Relaxed structures from a DFT study of CH3NC(CH)O adsorbed on Ru(10-11)

They can include metastable forms and reference structures, such as a clean host or a free molecule. Learned potentials proposed many of the starting structures, and made any amorphous part.

A slab (C3H4NORu56), relaxed in rev-vdW-DF2 with the first 28 atoms held:
65
Lattice="9.7555 0 0 -4.8777 9.4871 0 0 0 22.5" pbc="T T F"
Ru 3.493 0 6
Ru 8.371 1.355 6
Ru 3.493 2.711 6
Ru -1.385 4.066 6
Ru 3.493 5.421 6
Ru -1.385 6.777 6
Ru 3.493 8.132 6
Ru 0.866 0 6.343
Ru 5.743 1.355 6.343
Ru 0.866 2.711 6.343
Ru 5.744 4.066 6.343
Ru 0.866 5.421 6.343
Ru 5.744 6.777 6.343
Ru 0.866 8.132 6.343
Ru 7.241 0 8.058
Ru 2.363 1.355 8.058
Ru 7.241 2.711 8.058
Ru 2.363 4.066 8.058
Ru -2.515 5.421 8.058
Ru 2.363 6.777 8.058
Ru -2.515 8.132 8.058
Ru 4.614 0 8.401
Ru -0.264 1.355 8.401
Ru 4.614 2.711 8.401
Ru -0.264 4.066 8.401
Ru 4.614 5.421 8.401
Ru -0.264 6.777 8.401
Ru 4.614 8.132 8.401
Ru 1.201 0.019 10.101
Ru 1.214 2.708 10.108
Ru 1.231 8.138 10.141
Ru 6.107 1.367 10.16
Ru 6.1 4.066 10.157
Ru 1.224 5.42 10.152
Ru 6.097 6.796 10.157
Ru 8.346 0.008 10.48
Ru 3.477 1.361 10.514
Ru 8.345 2.718 10.48
Ru 3.478 4.059 10.5
Ru -1.41 5.427 10.481
Ru 3.468 6.785 10.482
Ru -1.398 8.157 10.497
Ru 0.188 1.359 12.138
Ru 0.164 4.058 12.138
Ru 5.028 5.449 12.128
Ru 0.138 6.765 12.134
Ru 5.039 8.156 12.143
Ru 5.006 0.009 12.203
Ru 4.995 2.723 12.21
Ru 7.276 1.365 12.433
Ru 7.25 4.076 12.424
Ru 2.337 5.451 12.419
Ru -2.526 6.766 12.42
Ru 2.358 8.137 12.42
Ru 2.344 2.736 12.542
Ru -2.528 9.472 12.535
C 3.873 0.185 13.929
N 3.876 2.682 13.998
H 3.883 4.764 14.358
H -0.932 8.801 14.598
C 3.983 1.424 14.716
C 3.958 3.823 14.937
H 4.917 3.812 15.475
H 3.141 3.777 15.673
O 4.161 1.432 15.925

A slab (C3H4NORu56), relaxed in rev-vdW-DF2 with the first 28 atoms held:
65
Lattice="9.7555 0 0 -4.8777 9.4871 0 0 0 22.5" pbc="T T F"
Ru 3.493 0 6
Ru 8.371 1.355 6
Ru 3.493 2.711 6
Ru -1.385 4.066 6
Ru 3.493 5.421 6
Ru -1.385 6.777 6
Ru 3.493 8.132 6
Ru 0.866 0 6.343
Ru 5.743 1.355 6.343
Ru 0.866 2.711 6.343
Ru 5.744 4.066 6.343
Ru 0.866 5.421 6.343
Ru 5.744 6.777 6.343
Ru 0.866 8.132 6.343
Ru 7.241 0 8.058
Ru 2.363 1.355 8.058
Ru 7.241 2.711 8.058
Ru 2.363 4.066 8.058
Ru -2.515 5.421 8.058
Ru 2.363 6.777 8.058
Ru -2.515 8.132 8.058
Ru 4.614 0 8.401
Ru -0.264 1.355 8.401
Ru 4.614 2.711 8.401
Ru -0.264 4.066 8.401
Ru 4.614 5.421 8.401
Ru -0.264 6.777 8.401
Ru 4.614 8.132 8.401
Ru 6.112 1.37 10.138
Ru 1.237 5.424 10.138
Ru 1.223 8.14 10.139
Ru 1.228 0.008 10.165
Ru 1.215 2.716 10.15
Ru 6.095 4.075 10.153
Ru 6.105 6.78 10.164
Ru 8.346 0 10.492
Ru 3.472 1.357 10.482
Ru 8.356 2.716 10.493
Ru 3.48 4.071 10.491
Ru -1.403 5.432 10.483
Ru 3.468 6.788 10.491
Ru -1.399 8.137 10.483
Ru 0.145 1.359 12.147
Ru 5.014 2.714 12.141
Ru 0.139 4.08 12.14
Ru 5.026 5.426 12.145
Ru 4.979 8.137 12.137
Ru 0.13 9.484 12.15
Ru 0.129 6.796 12.15
Ru 7.243 1.403 12.424
Ru 2.347 2.705 12.424
Ru 7.228 4.079 12.428
Ru 2.37 5.391 12.421
Ru 2.368 0.03 12.507
Ru -2.51 6.762 12.505
Ru 2.379 8.137 12.466
C 0.323 8.141 13.73
N -2.151 8.137 14.087
H 1.262 8.142 14.365
C -0.82 8.139 14.678
H 5.574 8.126 14.683
C -3.187 8.139 15.154
H -3.074 7.253 15.796
H -3.088 9.037 15.78
O -0.693 8.142 15.891

A slab (C3H4NORu56), relaxed in rev-vdW-DF2 with the first 28 atoms held:
65
Lattice="9.7555 0 0 -4.8777 9.4871 0 0 0 22.5" pbc="T T F"
Ru 3.493 0 6
Ru 8.371 1.355 6
Ru 3.493 2.711 6
Ru -1.385 4.066 6
Ru 3.493 5.421 6
Ru -1.385 6.777 6
Ru 3.493 8.132 6
Ru 0.866 0 6.343
Ru 5.743 1.355 6.343
Ru 0.866 2.711 6.343
Ru 5.744 4.066 6.343
Ru 0.866 5.421 6.343
Ru 5.744 6.777 6.343
Ru 0.866 8.132 6.343
Ru 7.241 0 8.058
Ru 2.363 1.355 8.058
Ru 7.241 2.711 8.058
Ru 2.363 4.066 8.058
Ru -2.515 5.421 8.058
Ru 2.363 6.777 8.058
Ru -2.515 8.132 8.058
Ru 4.614 0 8.401
Ru -0.264 1.355 8.401
Ru 4.614 2.711 8.401
Ru -0.264 4.066 8.401
Ru 4.614 5.421 8.401
Ru -0.264 6.777 8.401
Ru 4.614 8.132 8.401
Ru 1.235 0.019 10.133
Ru 6.121 4.067 10.138
Ru 1.224 5.438 10.127
Ru 1.222 8.128 10.136
Ru 6.086 1.357 10.155
Ru 1.218 2.726 10.152
Ru 6.128 6.773 10.159
Ru 8.341 0.003 10.487
Ru 3.462 1.349 10.493
Ru 8.344 2.722 10.491
Ru 3.472 4.068 10.472
Ru -1.391 5.414 10.472
Ru 3.463 6.784 10.458
Ru -1.407 8.129 10.502
Ru 0.124 1.387 12.137
Ru 5.013 2.703 12.133
Ru 0.172 4.098 12.148
Ru 4.992 5.392 12.107
Ru 0.178 6.776 12.139
Ru 5.01 8.132 12.084
Ru 0.18 9.471 12.143
Ru 2.361 0.06 12.422
Ru 7.221 1.392 12.425
Ru 2.341 2.711 12.419
Ru 7.246 4.057 12.428
Ru 2.386 5.403 12.563
Ru -2.559 6.787 12.557
Ru 2.367 8.194 12.634
N 4.047 5.777 13.865
C 4.388 7.178 14.03
C 5.791 7.601 13.954
O 3.381 7.956 14.411
H -3.655 8.381 14.671
H 4.021 3.937 14.887
C 4.207 4.997 15.106
H 5.235 5.115 15.488
H 3.49 5.354 15.863

A slab (C3H4NORu56), relaxed in rev-vdW-DF2 with the first 28 atoms held:
65
Lattice="9.7555 0 0 -4.8777 9.4871 0 0 0 22.5" pbc="T T F"
Ru 3.493 0 6
Ru 8.371 1.355 6
Ru 3.493 2.711 6
Ru -1.385 4.066 6
Ru 3.493 5.421 6
Ru -1.385 6.777 6
Ru 3.493 8.132 6
Ru 0.866 0 6.343
Ru 5.743 1.355 6.343
Ru 0.866 2.711 6.343
Ru 5.744 4.066 6.343
Ru 0.866 5.421 6.343
Ru 5.744 6.777 6.343
Ru 0.866 8.132 6.343
Ru 7.241 0 8.058
Ru 2.363 1.355 8.058
Ru 7.241 2.711 8.058
Ru 2.363 4.066 8.058
Ru -2.515 5.421 8.058
Ru 2.363 6.777 8.058
Ru -2.515 8.132 8.058
Ru 4.614 0 8.401
Ru -0.264 1.355 8.401
Ru 4.614 2.711 8.401
Ru -0.264 4.066 8.401
Ru 4.614 5.421 8.401
Ru -0.264 6.777 8.401
Ru 4.614 8.132 8.401
Ru 1.235 2.713 10.143
Ru 6.076 4.085 10.118
Ru 6.092 6.77 10.13
Ru 1.237 8.143 10.142
Ru 6.089 1.373 10.154
Ru 1.249 5.435 10.159
Ru -3.668 9.483 10.154
Ru 3.461 1.372 10.487
Ru 8.342 2.711 10.469
Ru 3.468 4.084 10.512
Ru -1.414 5.426 10.457
Ru 3.467 6.768 10.512
Ru -1.409 8.149 10.469
Ru 3.46 9.483 10.486
Ru 5.007 0.029 12.126
Ru 0.127 1.334 12.129
Ru 0.09 4.033 12.081
Ru 0.097 6.831 12.08
Ru 5.051 2.751 12.153
Ru 5.077 5.417 12.166
Ru 5.066 8.102 12.153
Ru 2.339 0.022 12.42
Ru 7.219 1.342 12.42
Ru 2.365 2.667 12.428
Ru 2.373 8.186 12.424
Ru 7.262 4.042 12.602
Ru 2.338 5.427 12.563
Ru -2.478 6.779 12.593
C -0.863 4.136 13.913
N -0.775 6.626 13.914
C -0.083 5.362 14.037
O 1.184 5.393 14.413
H -0.662 3.354 14.657
H -0.904 8.55 14.748
C -0.589 7.541 15.051
H 0.467 7.561 15.36
H -1.214 7.202 15.895

A slab (C3H4NORu56), relaxed in rev-vdW-DF2 with the first 28 atoms held:
65
Lattice="9.7555 0 0 -4.8777 9.4871 0 0 0 22.5" pbc="T T F"
Ru 3.493 0 6
Ru 8.371 1.355 6
Ru 3.493 2.711 6
Ru -1.385 4.066 6
Ru 3.493 5.421 6
Ru -1.385 6.777 6
Ru 3.493 8.132 6
Ru 0.866 0 6.343
Ru 5.743 1.355 6.343
Ru 0.866 2.711 6.343
Ru 5.744 4.066 6.343
Ru 0.866 5.421 6.343
Ru 5.744 6.777 6.343
Ru 0.866 8.132 6.343
Ru 7.241 0 8.058
Ru 2.363 1.355 8.058
Ru 7.241 2.711 8.058
Ru 2.363 4.066 8.058
Ru -2.515 5.421 8.058
Ru 2.363 6.777 8.058
Ru -2.515 8.132 8.058
Ru 4.614 0 8.401
Ru -0.264 1.355 8.401
Ru 4.614 2.711 8.401
Ru -0.264 4.066 8.401
Ru 4.614 5.421 8.401
Ru -0.264 6.777 8.401
Ru 4.614 8.132 8.401
Ru 6.11 4.073 10.146
Ru 1.24 5.439 10.15
Ru 1.213 0.017 10.17
Ru 6.101 1.364 10.151
Ru 1.242 2.721 10.155
Ru 6.093 6.781 10.16
Ru 1.221 8.136 10.152
Ru 8.357 0.003 10.492
Ru 3.472 1.358 10.48
Ru -1.383 2.709 10.483
Ru 3.469 4.075 10.476
Ru -1.397 5.426 10.47
Ru 3.48 6.786 10.493
Ru -1.412 8.144 10.488
Ru 5.007 0.009 12.14
Ru 5.03 2.702 12.121
Ru 0.115 4.056 12.14
Ru 5.025 5.438 12.138
Ru 0.138 6.781 12.14
Ru 0.13 1.359 12.173
Ru 5.016 8.13 12.153
Ru 7.212 1.353 12.419
Ru 7.22 4.067 12.412
Ru -2.517 6.775 12.429
Ru 2.339 8.135 12.427
Ru -2.515 9.458 12.429
Ru 2.414 2.681 12.542
Ru 2.359 5.483 12.504
C 0.662 2.95 13.782
N 2.652 4.188 14.104
H -0.018 2.215 14.287
H 4.679 4.712 14.418
C 1.52 3.612 14.791
C 3.788 4.429 15.009
H 4.019 3.523 15.59
H 3.544 5.245 15.705
O 1.424 3.571 16.002
